Relaxed structures: Fd-3m MgSc2S4(100) on P-4m2 Si3Ge(110) [diamond structure (100)]

1 cell of MgSc2S4(100) on 2 of Si3Ge(110), with [011] along [1-1-1]; the film is strained by +3.4% and +2.9% in the plane and −3.7% along its normal. The learned potential PET-MAD placed the film on the substrate, for up to three pairs of terminations. DFT then relaxed up to 6 Å on each side of the interface, with the rest of the substrate held and the rest of the film rigid, and the same atoms of each slab alone.

The interface (18 Ge, 8 H, 7 Mg, 28 S, 14 Sc and 54 Si atoms), relaxed in r2SCAN+rVV10:
129
Lattice="5.4703 5.496 0 -5.4703 5.496 0 0 0 57.6" pbc="T T F"
H -0.571 2.248 6.956
H -2.29 6.045 6.962
H 3.181 6.045 6.962
H -0.571 7.744 6.956
Si -1.432 6.9 7.829
Si 4.038 6.9 7.829
H -4.695 4.767 8.208
H 0.775 4.768 8.208
H -3.507 3.562 8.342
H 1.963 3.562 8.342
Ge -0.071 0.074 9.191
Si -2.695 2.713 9.249
Ge -0.071 5.57 9.191
Si -2.695 8.209 9.249
Si 1.348 1.402 10.563
Si -1.345 4.102 10.563
Si 1.348 6.898 10.563
Si -1.345 9.598 10.563
Si 0.007 2.755 11.943
Ge -2.741 5.493 11.927
Ge 2.729 5.493 11.927
Si 0.007 8.251 11.943
Si -1.372 1.408 13.298
Si 1.374 4.09 13.308
Si -1.372 6.904 13.298
Si 1.374 9.586 13.308
Ge 0 0 14.671
Si -2.735 2.748 14.671
Si 2.735 2.748 14.671
Ge 0 5.496 14.671
Si 1.368 1.401 16.039
Si -1.368 4.095 16.039
Si 1.368 6.897 16.039
Si -1.368 9.591 16.039
Si 0 2.748 17.406
Ge -2.735 5.496 17.406
Ge 2.735 5.496 17.406
Si 0 8.244 17.406
Si -1.368 1.401 18.774
Si 1.368 4.095 18.774
Si -1.368 6.897 18.774
Si 1.368 9.591 18.774
Ge 0 0 20.141
Si -2.735 2.748 20.141
Si 2.735 2.748 20.141
Ge 0 5.496 20.141
Si 1.368 1.401 21.509
Si -1.368 4.095 21.509
Si 1.368 6.897 21.509
Si -1.368 9.591 21.509
Si 0 2.748 22.877
Ge -2.735 5.496 22.877
Ge 2.735 5.496 22.877
Si 0 8.244 22.877
Si -1.368 1.401 24.244
Si 1.368 4.095 24.244
Si -1.368 6.897 24.244
Si 1.368 9.591 24.244
Ge 0 0 25.612
Si -2.735 2.748 25.612
Si 2.735 2.748 25.612
Ge 0 5.496 25.612
Si -1.375 4.089 26.973
Si -4.095 6.874 27.002
Si 1.373 6.907 26.995
Si -1.36 9.593 26.978
Si -0.048 2.714 28.339
Ge -2.713 5.47 28.386
Ge 2.791 5.533 28.357
Si -0.003 8.258 28.366
Si 1.378 4.08 29.584
Si -1.354 6.912 29.743
Si -1.371 1.427 29.84
Si 1.381 9.564 29.755
Si 2.743 2.886 31.044
Ge -0.076 5.259 31.003
Ge -0.045 10.886 31.14
Si 2.697 8.262 31.213
S -3.914 6.983 32.341
S 1.357 6.794 32.382
Si 3.991 4.087 32.593
Si -1.564 4.189 32.685
Sc -1.274 6.821 32.991
Mg 0.182 2.813 34.045
S 1.47 9.387 35.107
S 4.23 6.674 35.223
S 1.742 4.244 35.263
Sc 1.649 6.885 35.291
Sc -1.058 9.586 35.305
S -0.991 6.943 35.402
Mg -2.575 5.313 36.494
Sc -1.097 1.316 37.8
S -0.993 3.916 37.783
Sc 1.623 4.054 37.786
S 1.757 6.685 37.795
S -3.974 6.928 37.773
S -1.25 9.703 37.842
Mg 0.249 8.18 39.065
S -1.003 1.441 40.342
S 1.505 3.923 40.344
Sc -1.117 4.054 40.343
S -3.739 4.19 40.344
S -1.232 6.669 40.342
Sc -3.852 6.803 40.344
Mg 2.985 5.433 41.624
Sc -3.851 4.057 42.904
S -1.242 4.179 42.901
S -3.727 6.685 42.904
Sc -1.119 6.806 42.901
S 1.491 6.928 42.903
S -0.991 9.433 42.902
Mg 0.249 2.684 44.183
S 4.168 6.686 45.371
S -0.98 6.962 45.437
S 1.682 4.189 45.506
Sc 1.575 6.75 45.469
S 1.445 9.361 45.488
Sc -1.21 9.556 45.455
Mg -2.312 5.265 46.496
S -3.962 6.836 47.575
Sc -1.107 1.368 47.826
S 4.222 4.274 47.965
S -1.09 3.941 48.142
S 1.794 6.698 48.085
Sc 1.552 3.968 48.2
Mg 0.977 8.958 48.686
Sc -3.085 6.461 49.84
S 1.805 3.164 50.471
S -4.211 4.63 50.694

The strained slab of Fd-3m MgSc2S4(100) alone (7 Mg, 28 S and 14 Sc atoms), relaxed in r2SCAN+rVV10:
49
Lattice="5.4703 5.496 0 -5.4703 5.496 0 0 0 32" pbc="T T F"
S -3.277 7.156 6.897
S 0.767 6.555 7.157
Sc -1.461 6.022 7.753
Mg 1.006 1.99 8.881
Sc 1.54 6.831 9.411
S -3.952 3.992 9.497
S 4.262 6.617 9.564
S 1.847 4.17 9.682
Sc -1.028 9.54 9.82
S -1.082 6.914 10.017
Mg -2.635 5.261 11.123
S 1.745 6.706 12.133
Sc -1.164 1.339 12.174
S 1.446 1.47 12.173
S -0.962 3.9 12.207
Sc 1.631 4.13 12.192
S -1.214 9.729 12.274
Mg 0.263 8.159 13.465
S -0.989 1.421 14.742
S 1.518 3.902 14.745
Sc -1.103 4.034 14.743
S -3.725 4.169 14.744
S -1.218 6.649 14.742
Sc -3.838 6.783 14.744
Mg 2.999 5.413 16.024
Sc -3.837 4.036 17.304
S -1.228 4.159 17.301
S -3.714 6.665 17.304
Sc -1.105 6.785 17.301
S 1.505 6.907 17.303
S -0.977 9.413 17.302
Mg 0.263 2.663 18.583
S 4.181 6.666 19.771
S -0.967 6.942 19.837
S 1.696 4.169 19.906
Sc 1.588 6.73 19.869
S 1.459 9.34 19.888
Sc -1.196 9.536 19.855
Mg -2.298 5.245 20.896
S -3.948 6.816 21.975
Sc -1.093 1.348 22.226
S -1.235 9.75 22.364
S -1.077 3.921 22.541
S 1.808 6.678 22.485
Sc 1.566 3.947 22.6
Mg 0.99 8.937 23.087
Sc -3.071 6.441 24.24
S 1.819 3.143 24.871
S -4.197 4.61 25.094
